Relaxed point defects in LuNiGa4 (Cmcm)

Each is one defect in a periodic cell, named by the atoms that it adds and removes. Nearby atoms may have rearranged, and its site needn't be the most stable one. Unless it was free, the lattice is the bulk crystal's, which may come from another functional.

One interstitial H atom (Ga16HLu4Ni4), relaxed in r2SCAN with the lattice free:
25
Lattice="2.0106 -7.4496 0 6.0023 7.4415 0 10.0087 7.4375 6.6193" pbc="T T T"
Ga 2.011 -4.689 0.283
Ga 4.008 2.747 0.401
Lu 6.017 -1.818 1.627
Ga 6.013 1 1.632
Ni 6.011 3.329 1.636
Ni 10.017 3.325 1.631
Lu 8.013 5.628 1.64
Ga 8.009 8.445 1.635
Ga 8.015 2.743 2.865
Ga 12.02 2.749 2.984
Ga 8.017 -0.013 3.296
Ga 10.013 7.432 3.278
Ga 5.999 4.691 3.623
Ga 10.025 4.687 3.62
Ga 10.028 -1.017 4.943
Lu 10.046 1.787 4.943
Ni 8.014 4.108 4.943
Ni 12.017 4.104 4.943
Ga 12.014 6.422 4.943
Lu 11.98 9.232 4.943
H 14.018 10.012 4.943
Ga 14.012 4.683 6.263
Ga 16.027 12.129 6.266
Ga 10.013 7.432 6.608
Ga 14.019 7.428 6.59
